Relaxed structures from a DFT study of EtSH adsorbed on Si(110), with one H on each top Si atom

They can include metastable forms and reference structures, such as a clean host or a free molecule. Learned potentials proposed many of the starting structures, and made any amorphous part.

A slab (C2H30SSi60), relaxed in r2SCAN+rVV10 with the first 24 atoms held:
93
Lattice="11.531 0 0 0 10.8715 0 0 0 31" pbc="T T F"
H 0 0.874 5
H 3.844 0.874 5
H 7.687 0.874 5
H 1.922 3.203 5
H 5.766 3.203 5
H 9.609 3.203 5
H 0 6.309 5
H 3.844 6.309 5
H 7.687 6.309 5
H 1.922 8.639 5
H 5.766 8.639 5
H 9.609 8.639 5
Si 0 0 6.214
Si 3.844 0 6.214
Si 7.687 0 6.214
Si 1.922 4.077 6.214
Si 5.766 4.077 6.214
Si 9.609 4.077 6.214
Si 0 5.436 6.214
Si 3.844 5.436 6.214
Si 7.687 5.436 6.214
Si 1.922 9.513 6.214
Si 5.766 9.513 6.214
Si 9.609 9.513 6.214
Si 0 1.359 8.129
Si 3.844 1.359 8.129
Si 7.688 1.359 8.129
Si 1.921 2.717 8.127
Si 5.766 2.717 8.128
Si 9.609 2.718 8.129
Si 0 6.795 8.128
Si 3.844 6.797 8.125
Si 7.688 6.795 8.13
Si 1.921 8.155 8.129
Si 5.766 8.155 8.129
Si 9.61 8.155 8.129
Si 7.689 0 10.049
Si 1.921 4.077 10.044
Si 5.766 4.077 10.046
Si 9.61 4.076 10.049
Si 0 5.436 10.046
Si 3.844 5.434 10.038
Si 7.688 5.436 10.049
Si 1.921 9.513 10.049
Si 5.765 9.514 10.049
Si 9.61 9.513 10.049
Si 0 0.002 10.05
Si 3.843 0.002 10.05
Si 0.003 1.362 11.97
Si 3.84 1.363 11.97
Si 7.689 1.359 11.969
Si 1.921 2.73 11.97
Si 5.766 2.716 11.965
Si 9.61 2.72 11.972
Si -0.001 6.789 11.969
Si 3.843 6.792 11.954
Si 7.688 6.795 11.969
Si 1.92 8.15 11.967
Si 5.765 8.152 11.967
Si 9.611 8.153 11.969
Si 1.917 4.088 13.892
Si 5.77 4.086 13.874
Si 9.611 4.086 13.885
Si 3.845 5.424 13.861
Si 7.689 5.43 13.881
Si 11.529 5.433 13.89
Si 1.923 9.518 13.878
Si 5.764 9.52 13.878
Si 9.611 9.52 13.879
Si 0.002 10.863 13.88
Si 3.843 10.864 13.879
Si 7.687 10.861 13.878
H 3.869 6.335 15.047
H 0.004 0.863 15.095
H 3.842 0.865 15.095
H 7.685 0.863 15.092
H 1.926 3.182 15.078
H 5.766 3.21 15.087
H 9.606 3.211 15.097
H 7.68 6.302 15.096
H 11.517 6.325 15.088
H 1.925 8.644 15.092
H 5.762 8.647 15.093
H 9.61 8.648 15.093
H 3.745 4.038 16.508
H 2.426 6.372 16.772
H 4.999 6.118 17.213
C 3.645 4.46 17.51
S 2.076 5.38 17.61
H 5.766 4.653 17.834
C 4.867 5.273 17.891
H 3.501 3.62 18.193
H 4.777 5.664 18.905

A slab (C2H30SSi60), relaxed in r2SCAN+rVV10 with the first 24 atoms held:
93
Lattice="11.531 0 0 0 10.8715 0 0 0 31" pbc="T T F"
H 0 0.874 5
H 3.844 0.874 5
H 7.687 0.874 5
H 1.922 3.203 5
H 5.766 3.203 5
H 9.609 3.203 5
H 0 6.309 5
H 3.844 6.309 5
H 7.687 6.309 5
H 1.922 8.639 5
H 5.766 8.639 5
H 9.609 8.639 5
Si 0 0 6.214
Si 3.844 0 6.214
Si 7.687 0 6.214
Si 1.922 4.077 6.214
Si 5.766 4.077 6.214
Si 9.609 4.077 6.214
Si 0 5.436 6.214
Si 3.844 5.436 6.214
Si 7.687 5.436 6.214
Si 1.922 9.513 6.214
Si 5.766 9.513 6.214
Si 9.609 9.513 6.214
Si -0.001 1.359 8.129
Si 3.844 1.358 8.129
Si 7.687 1.358 8.129
Si 1.922 2.716 8.125
Si 5.766 2.718 8.13
Si 9.609 2.717 8.128
Si -0.001 6.796 8.127
Si 3.844 6.796 8.128
Si 7.687 6.795 8.129
Si 1.921 8.154 8.129
Si 5.766 8.155 8.129
Si 9.609 8.154 8.129
Si -0.001 0 10.049
Si 7.688 0 10.049
Si 1.921 4.079 10.039
Si 5.766 4.077 10.049
Si 9.609 4.077 10.046
Si 3.844 5.437 10.047
Si 7.687 5.437 10.049
Si 11.53 5.436 10.044
Si 5.766 9.513 10.049
Si 3.843 10.87 10.049
Si 1.92 9.511 10.05
Si 9.609 9.511 10.05
Si 3.842 1.361 11.967
Si 7.689 1.361 11.968
Si 11.528 1.363 11.967
Si 1.92 2.721 11.956
Si 5.766 2.718 11.969
Si 9.608 2.725 11.969
Si -0.001 6.782 11.972
Si 3.844 6.797 11.966
Si 7.688 6.793 11.972
Si 1.917 8.149 11.97
Si 5.767 8.154 11.969
Si 9.612 8.15 11.971
Si 1.923 4.088 13.863
Si 5.766 4.083 13.881
Si 9.605 4.079 13.89
Si 3.846 5.427 13.875
Si 7.688 5.427 13.885
Si 11.525 5.424 13.894
Si 1.92 9.521 13.879
Si 5.765 9.524 13.878
Si 9.61 9.521 13.88
Si 0 10.866 13.878
Si 3.841 10.864 13.878
Si 7.688 10.864 13.879
H 0.002 0.869 15.092
H 3.839 0.866 15.093
H 7.688 0.865 15.093
H 1.948 3.18 15.052
H 5.759 3.21 15.095
H 9.588 3.183 15.085
H 0.005 6.331 15.08
H 3.843 6.301 15.09
H 7.683 6.302 15.097
H 1.92 8.65 15.095
H 5.763 8.651 15.092
H 9.613 8.651 15.096
H 1.803 5.445 16.547
H 0.449 3.12 16.754
H 3.004 3.348 17.278
C 1.659 5.018 17.542
S 0.077 4.116 17.577
H 3.763 4.795 17.949
C 2.855 4.186 17.962
H 1.501 5.854 18.226
H 2.719 3.782 18.965

A slab (C2H30SSi60), relaxed in r2SCAN+rVV10 with the first 24 atoms held:
93
Lattice="11.531 0 0 0 10.8715 0 0 0 31" pbc="T T F"
H 0 0.874 5
H 3.844 0.874 5
H 7.687 0.874 5
H 1.922 3.203 5
H 5.766 3.203 5
H 9.609 3.203 5
H 0 6.309 5
H 3.844 6.309 5
H 7.687 6.309 5
H 1.922 8.639 5
H 5.766 8.639 5
H 9.609 8.639 5
Si 0 0 6.214
Si 3.844 0 6.214
Si 7.687 0 6.214
Si 1.922 4.077 6.214
Si 5.766 4.077 6.214
Si 9.609 4.077 6.214
Si 0 5.436 6.214
Si 3.844 5.436 6.214
Si 7.687 5.436 6.214
Si 1.922 9.513 6.214
Si 5.766 9.513 6.214
Si 9.609 9.513 6.214
Si 0 1.36 8.128
Si 3.844 1.36 8.129
Si 7.687 1.359 8.13
Si 1.922 2.718 8.128
Si 5.766 2.718 8.13
Si 9.609 2.717 8.129
Si 0 6.795 8.129
Si 3.844 6.795 8.129
Si 7.687 6.796 8.126
Si 1.922 8.154 8.129
Si 5.766 8.154 8.128
Si 9.609 8.154 8.128
Si 0.001 0.001 10.047
Si 3.845 0.003 10.049
Si 1.922 4.077 10.048
Si 9.609 4.075 10.049
Si -0.001 5.435 10.048
Si 3.844 5.435 10.048
Si 7.688 5.434 10.041
Si 1.923 9.514 10.048
Si 5.765 9.514 10.046
Si 9.609 9.515 10.046
Si 7.687 0.002 10.052
Si 5.767 4.075 10.05
Si 0.001 1.359 11.967
Si 3.845 1.361 11.97
Si 7.687 1.351 11.981
Si 1.922 2.718 11.967
Si 5.769 2.719 11.975
Si 9.607 2.714 11.969
Si 0 6.796 11.967
Si 3.844 6.796 11.965
Si 7.688 6.799 11.953
Si 1.922 8.155 11.968
Si 5.765 8.156 11.964
Si 9.61 8.156 11.964
Si 1.92 4.085 13.878
Si 5.767 4.094 13.886
Si 9.61 4.086 13.876
Si 0 5.429 13.878
Si 3.84 5.43 13.877
Si 7.692 5.433 13.86
Si 1.923 9.522 13.879
Si 5.762 9.514 13.881
Si 9.613 9.518 13.879
Si 0.001 10.863 13.877
Si 3.845 10.863 13.879
Si 7.686 10.853 13.896
H -0.001 0.866 15.09
H 3.846 0.864 15.092
H 7.687 0.858 15.106
H 1.922 3.213 15.093
H 5.775 3.224 15.102
H 9.6 3.22 15.096
H 3.828 6.308 15.088
H 7.711 6.333 15.053
H 11.528 6.301 15.093
H 1.923 8.648 15.091
H 5.746 8.632 15.085
H 9.635 8.634 15.084
H 5.848 6.793 16.484
H 8.4 7.474 16.875
H 7.479 5.03 17.259
C 6.216 6.766 17.511
S 7.505 8.038 17.706
H 5.837 4.663 17.796
C 6.664 5.371 17.901
H 5.402 7.113 18.152
H 7.016 5.345 18.932

A slab (C2H30SSi60), relaxed in r2SCAN+rVV10 with the first 24 atoms held:
93
Lattice="11.531 0 0 0 10.8715 0 0 0 31" pbc="T T F"
H 0 0.874 5
H 3.844 0.874 5
H 7.687 0.874 5
H 1.922 3.203 5
H 5.766 3.203 5
H 9.609 3.203 5
H 0 6.309 5
H 3.844 6.309 5
H 7.687 6.309 5
H 1.922 8.639 5
H 5.766 8.639 5
H 9.609 8.639 5
Si 0 0 6.214
Si 3.844 0 6.214
Si 7.687 0 6.214
Si 1.922 4.077 6.214
Si 5.766 4.077 6.214
Si 9.609 4.077 6.214
Si 0 5.436 6.214
Si 3.844 5.436 6.214
Si 7.687 5.436 6.214
Si 1.922 9.513 6.214
Si 5.766 9.513 6.214
Si 9.609 9.513 6.214
Si 0 1.359 8.129
Si 3.844 1.359 8.129
Si 7.688 1.359 8.128
Si 1.922 2.718 8.129
Si 5.766 2.717 8.126
Si 9.609 2.719 8.129
Si 0 6.795 8.128
Si 3.844 6.796 8.129
Si 7.688 6.795 8.129
Si 1.922 8.154 8.128
Si 5.766 8.154 8.13
Si 9.61 8.153 8.129
Si 0 -0.001 10.049
Si 1.923 4.078 10.049
Si 5.766 4.079 10.041
Si 9.61 4.078 10.048
Si 0.001 5.437 10.048
Si 3.845 5.438 10.049
Si 7.688 5.438 10.05
Si 1.921 9.512 10.048
Si 9.61 9.511 10.049
Si 3.844 10.869 10.046
Si 7.689 10.87 10.046
Si 5.767 9.512 10.051
Si 0 1.358 11.969
Si 3.843 1.36 11.963
Si 7.69 1.358 11.963
Si 1.921 2.719 11.968
Si 5.767 2.714 11.952
Si 9.61 2.719 11.967
Si 0.001 6.793 11.97
Si 3.845 6.798 11.97
Si 7.687 6.794 11.974
Si 1.921 8.154 11.969
Si 5.767 8.159 11.977
Si 9.61 8.153 11.971
Si 7.694 0.002 13.88
Si 1.922 4.083 13.881
Si 5.763 4.081 13.857
Si 9.613 4.077 13.884
Si -0.001 5.425 13.881
Si 3.844 5.426 13.877
Si 7.69 5.418 13.882
Si 1.921 9.523 13.878
Si 5.77 9.533 13.887
Si 9.609 9.522 13.88
Si -0.001 10.865 13.882
Si 3.841 10.867 13.876
H 0 0.868 15.094
H 3.828 0.878 15.085
H 7.72 0.888 15.085
H 1.928 3.209 15.094
H 5.752 3.185 15.054
H 9.612 3.199 15.094
H 0 6.3 15.094
H 3.855 6.292 15.096
H 7.678 6.285 15.101
H 1.926 8.649 15.092
H 9.606 8.649 15.093
H 5.767 8.661 15.102
H 5.862 1.289 16.5
H 7.261 3.522 16.818
H 4.641 3.364 17.261
C 5.947 1.663 17.522
S 7.535 2.538 17.693
H 3.825 1.898 17.814
C 4.738 2.491 17.911
H 6.054 0.793 18.174
H 4.819 2.844 18.939
